Relaxed structures from a DFT study of WCl6 adsorbed on bare Rh(111)

They can include metastable forms and reference structures, such as a clean host or a free molecule. Learned potentials proposed many of the starting structures, and made any amorphous part.

A slab (Cl6Rh64W), relaxed in r2SCAN+rVV10 with the first 32 atoms held:
71
Lattice="10.7142 0 0 -5.3571 9.2788 0 0 0 27" pbc="T T F"
Rh 0 1.546 5
Rh 2.679 1.546 5
Rh 5.357 1.546 5
Rh 8.036 1.546 5
Rh -1.339 3.866 5
Rh 1.339 3.866 5
Rh 4.018 3.866 5
Rh 6.696 3.866 5
Rh -2.679 6.186 5
Rh 0 6.186 5
Rh 2.679 6.186 5
Rh 5.357 6.186 5
Rh -4.018 8.506 5
Rh -1.339 8.506 5
Rh 1.339 8.506 5
Rh 4.018 8.506 5
Rh 1.339 0.773 7.187
Rh 4.018 0.773 7.187
Rh 6.696 0.773 7.187
Rh 9.375 0.773 7.187
Rh 0 3.093 7.187
Rh 2.679 3.093 7.187
Rh 5.357 3.093 7.187
Rh 8.036 3.093 7.187
Rh -1.339 5.413 7.187
Rh 1.339 5.413 7.187
Rh 4.018 5.413 7.187
Rh 6.696 5.413 7.187
Rh -2.679 7.732 7.187
Rh 0 7.732 7.187
Rh 2.679 7.732 7.187
Rh 5.357 7.732 7.187
Rh 2.678 0.005 9.342
Rh 5.349 0.004 9.315
Rh 4.013 2.317 9.342
Rh 6.683 2.315 9.343
Rh 9.373 2.32 9.32
Rh -0.001 4.64 9.32
Rh 8.024 4.646 9.318
Rh -1.342 6.973 9.343
Rh 1.341 6.962 9.34
Rh 4.013 6.962 9.329
Rh 2.677 9.275 9.339
Rh 0.008 0.015 9.367
Rh 1.33 2.325 9.375
Rh 2.669 4.625 9.367
Rh 5.332 4.634 9.352
Rh -4.026 6.983 9.352
Rh 2.679 1.546 11.536
Rh 5.366 1.546 11.515
Rh 8.027 1.567 11.464
Rh -1.397 3.9 11.458
Rh 6.699 3.884 11.474
Rh -2.693 6.175 11.474
Rh -0.022 6.183 11.464
Rh 2.689 6.204 11.48
Rh 5.353 6.188 11.478
Rh -1.335 8.498 11.515
Rh 1.355 8.496 11.53
Rh 4.008 8.487 11.48
Rh -0.042 1.548 11.622
Rh 1.317 3.902 11.621
Rh 4.047 3.869 11.567
Rh -4.006 8.479 11.566
Cl 0.058 9.246 13.399
W 1.57 2.186 13.625
Cl 3.755 3.334 13.837
Cl -3.687 8.999 13.837
Cl -0.817 1.699 13.868
Cl 0.798 4.497 13.867
Cl 1.867 2.016 15.932

A slab (Cl6Rh64W), relaxed in rev-vdW-DF2 with the first 32 atoms held:
71
Lattice="10.7806 0 0 -5.3903 9.3363 0 0 0 27.1674" pbc="T T F"
Rh 0 1.556 5.031
Rh 2.696 1.556 5.031
Rh 5.39 1.556 5.031
Rh 8.086 1.556 5.031
Rh -1.347 3.89 5.031
Rh 1.347 3.89 5.031
Rh 4.043 3.89 5.031
Rh 6.737 3.89 5.031
Rh -2.696 6.224 5.031
Rh 0 6.224 5.031
Rh 2.696 6.224 5.031
Rh 5.39 6.224 5.031
Rh -4.043 8.559 5.031
Rh -1.347 8.559 5.031
Rh 1.347 8.559 5.031
Rh 4.043 8.559 5.031
Rh 1.347 0.778 7.232
Rh 4.043 0.778 7.232
Rh 6.737 0.778 7.232
Rh 9.433 0.778 7.232
Rh 0 3.112 7.232
Rh 2.696 3.112 7.232
Rh 5.39 3.112 7.232
Rh 8.086 3.112 7.232
Rh -1.347 5.447 7.232
Rh 1.347 5.447 7.232
Rh 4.043 5.447 7.232
Rh 6.738 5.447 7.232
Rh -2.696 7.78 7.232
Rh 0 7.78 7.232
Rh 2.696 7.78 7.232
Rh 5.39 7.78 7.232
Rh 2.696 0.005 9.387
Rh 5.403 0.013 9.434
Rh 8.079 0.017 9.417
Rh 10.768 0.008 9.381
Rh 1.319 2.331 9.411
Rh 4.046 2.334 9.387
Rh 6.749 2.327 9.391
Rh 9.415 2.332 9.421
Rh -0.026 4.663 9.419
Rh 2.684 4.674 9.383
Rh 5.388 4.668 9.383
Rh 8.078 4.653 9.427
Rh -1.351 7.005 9.388
Rh 1.338 7.024 9.414
Rh 4.03 7.028 9.409
Rh 6.733 7.001 9.386
Rh 2.691 1.563 11.548
Rh 3.985 3.923 11.534
Rh -0.006 6.228 11.55
Rh 2.689 6.215 11.55
Rh 5.382 6.227 11.544
Rh -4.005 8.538 11.537
Rh 0.037 1.553 11.583
Rh 5.37 1.559 11.582
Rh 1.35 3.898 11.553
Rh 6.727 3.91 11.566
Rh -2.705 6.245 11.55
Rh 4.063 8.53 11.572
Rh -1.369 8.559 11.554
Rh -1.354 3.91 11.66
Rh 1.332 8.551 11.66
Rh 8.067 1.563 11.779
Cl 10.072 0.354 13.545
Cl 5.964 2.856 13.541
Cl -1.576 3.663 14.04
Cl 1.5 8.811 14.036
W 8.021 1.583 14.361
Cl 9.454 1.195 16.19
Cl 6.559 1.948 16.167

A slab (Cl6Rh64W), relaxed in vdW-DF2 with the first 32 atoms held:
71
Lattice="11.1738 0 0 -5.5869 9.6768 0 0 0 28.1583" pbc="T T F"
Rh 0 1.612 5.215
Rh 2.794 1.612 5.215
Rh 5.587 1.612 5.215
Rh 8.381 1.612 5.215
Rh -1.396 4.032 5.215
Rh 1.396 4.032 5.215
Rh 4.19 4.032 5.215
Rh 6.983 4.032 5.215
Rh -2.794 6.451 5.215
Rh 0 6.451 5.215
Rh 2.794 6.451 5.215
Rh 5.587 6.451 5.215
Rh -4.19 8.871 5.215
Rh -1.396 8.871 5.215
Rh 1.396 8.871 5.215
Rh 4.19 8.871 5.215
Rh 1.396 0.806 7.495
Rh 4.19 0.806 7.495
Rh 6.983 0.806 7.495
Rh 9.777 0.806 7.495
Rh 0 3.226 7.495
Rh 2.794 3.226 7.495
Rh 5.587 3.226 7.495
Rh 8.381 3.226 7.495
Rh -1.396 5.645 7.495
Rh 1.396 5.645 7.495
Rh 4.19 5.645 7.495
Rh 6.983 5.645 7.495
Rh -2.794 8.064 7.495
Rh 0 8.064 7.495
Rh 2.794 8.064 7.495
Rh 5.587 8.064 7.495
Rh 2.8 0.005 9.716
Rh 8.381 0.023 9.738
Rh 11.158 0.006 9.729
Rh 6.998 2.415 9.733
Rh 2.775 4.833 9.72
Rh 5.585 4.829 9.713
Rh 8.375 4.827 9.732
Rh 6.96 7.247 9.749
Rh -1.393 7.265 9.716
Rh 4.177 7.266 9.719
Rh 5.615 0.019 9.797
Rh 1.362 2.407 9.767
Rh 4.2 2.43 9.775
Rh 9.766 2.416 9.756
Rh -0.033 4.819 9.764
Rh 1.41 7.265 9.774
Rh 6.977 4.074 11.936
Rh 4.225 8.858 11.938
Rh 2.789 1.6 11.968
Rh 1.359 4.019 11.967
Rh 4.156 4.003 11.98
Rh 2.742 6.449 11.988
Rh -2.791 6.491 11.958
Rh -0.019 6.46 11.964
Rh 5.631 6.48 11.993
Rh -4.156 8.861 11.953
Rh -1.408 8.867 11.974
Rh 0.042 1.579 12.067
Rh 5.556 1.634 12.067
Rh -1.417 4.091 12.065
Rh 1.394 8.848 12.065
Rh 8.381 1.618 12.229
Cl 4.165 5.659 13.934
Cl -0.41 1.02 14.533
Cl -2.087 3.972 14.533
W 8.355 1.606 14.557
Cl 5.957 2.185 14.554
Cl 2.033 8.928 14.552
Cl 8.396 1.624 16.942

A slab (Cl6Rh64W), relaxed in rev-vdW-DF2 with the first 32 atoms held:
71
Lattice="10.7806 0 0 -5.3903 9.3363 0 0 0 27.1674" pbc="T T F"
Rh 0 1.556 5.031
Rh 2.696 1.556 5.031
Rh 5.39 1.556 5.031
Rh 8.086 1.556 5.031
Rh -1.347 3.89 5.031
Rh 1.347 3.89 5.031
Rh 4.043 3.89 5.031
Rh 6.737 3.89 5.031
Rh -2.696 6.224 5.031
Rh 0 6.224 5.031
Rh 2.696 6.224 5.031
Rh 5.39 6.224 5.031
Rh -4.043 8.559 5.031
Rh -1.347 8.559 5.031
Rh 1.347 8.559 5.031
Rh 4.043 8.559 5.031
Rh 1.347 0.778 7.232
Rh 4.043 0.778 7.232
Rh 6.737 0.778 7.232
Rh 9.433 0.778 7.232
Rh 0 3.112 7.232
Rh 2.696 3.112 7.232
Rh 5.39 3.112 7.232
Rh 8.086 3.112 7.232
Rh -1.347 5.447 7.232
Rh 1.347 5.447 7.232
Rh 4.043 5.447 7.232
Rh 6.738 5.447 7.232
Rh -2.696 7.78 7.232
Rh 0 7.78 7.232
Rh 2.696 7.78 7.232
Rh 5.39 7.78 7.232
Rh 0 0.003 9.389
Rh 2.682 0.015 9.426
Rh 5.378 0.002 9.38
Rh 1.353 2.345 9.427
Rh 4.041 2.326 9.422
Rh 6.723 2.333 9.394
Rh 9.428 2.336 9.381
Rh -2.702 4.692 9.408
Rh 0 4.67 9.385
Rh 2.692 4.669 9.391
Rh 5.383 4.673 9.39
Rh -4.039 7.027 9.433
Rh -1.345 6.991 9.39
Rh 1.34 7.016 9.405
Rh 4.028 6.998 9.416
Rh 2.682 9.33 9.399
Rh -0.046 1.574 11.549
Rh 8.096 1.573 11.536
Rh -1.377 3.865 11.543
Rh 6.736 3.896 11.545
Rh -1.345 8.525 11.549
Rh 4.02 8.566 11.543
Rh 5.416 1.573 11.594
Rh 1.322 3.878 11.571
Rh 4.077 3.903 11.551
Rh -2.696 6.195 11.627
Rh -0.021 6.234 11.561
Rh 5.376 6.218 11.553
Rh 2.727 6.251 11.591
Rh 1.323 8.595 11.615
Rh 2.692 1.587 11.722
Rh -4.082 8.56 11.707
Cl 1.346 5.479 13.432
Cl 5.609 0.334 13.721
W -2.313 9.121 13.71
Cl -2.443 6.659 13.926
Cl 2.85 2.159 14.031
Cl -4.692 8.998 13.99
Cl -1.893 8.92 16.007

A slab (Cl6Rh64W), relaxed in vdW-DF2 with the first 32 atoms held:
71
Lattice="11.1738 0 0 -5.5869 9.6768 0 0 0 28.1583" pbc="T T F"
Rh 0 1.612 5.215
Rh 2.794 1.612 5.215
Rh 5.587 1.612 5.215
Rh 8.381 1.612 5.215
Rh -1.396 4.032 5.215
Rh 1.396 4.032 5.215
Rh 4.19 4.032 5.215
Rh 6.983 4.032 5.215
Rh -2.794 6.451 5.215
Rh 0 6.451 5.215
Rh 2.794 6.451 5.215
Rh 5.587 6.451 5.215
Rh -4.19 8.871 5.215
Rh -1.396 8.871 5.215
Rh 1.396 8.871 5.215
Rh 4.19 8.871 5.215
Rh 1.396 0.806 7.495
Rh 4.19 0.806 7.495
Rh 6.983 0.806 7.495
Rh 9.777 0.806 7.495
Rh 0 3.226 7.495
Rh 2.794 3.226 7.495
Rh 5.587 3.226 7.495
Rh 8.381 3.226 7.495
Rh -1.396 5.645 7.495
Rh 1.396 5.645 7.495
Rh 4.19 5.645 7.495
Rh 6.983 5.645 7.495
Rh -2.794 8.064 7.495
Rh 0 8.064 7.495
Rh 2.794 8.064 7.495
Rh 5.587 8.064 7.495
Rh 0.009 0.001 9.721
Rh 5.568 0 9.725
Rh 6.955 2.412 9.749
Rh 9.769 2.426 9.71
Rh -0.002 4.844 9.722
Rh 2.793 4.832 9.723
Rh 5.582 4.84 9.725
Rh -2.803 4.864 9.749
Rh -1.389 7.256 9.748
Rh 1.388 7.262 9.723
Rh 2.785 9.676 9.72
Rh 2.778 0.009 9.8
Rh 1.403 2.433 9.765
Rh 4.181 2.398 9.778
Rh 4.178 7.249 9.758
Rh -4.178 7.279 9.771
Rh -0.059 1.635 11.947
Rh 8.392 1.62 11.955
Rh -1.432 4.001 11.953
Rh 1.369 4.018 11.973
Rh 4.23 4.042 11.963
Rh 6.98 4.031 11.964
Rh 5.577 6.439 11.966
Rh -0.015 6.481 11.981
Rh 2.845 6.477 12.005
Rh 1.409 8.89 11.957
Rh 4.162 8.887 11.952
Rh 5.627 1.605 12.053
Rh -2.783 6.414 12.052
Rh -1.386 8.855 12.056
Rh 2.777 1.646 12.178
Rh -4.232 8.875 12.161
Cl 1.417 5.715 13.948
W -2.483 9.466 14.241
Cl 5.469 0.861 14.408
Cl -2.415 6.895 14.428
Cl 2.464 2.149 14.598
Cl -4.903 9.019 14.571
Cl -2.068 9.217 16.578
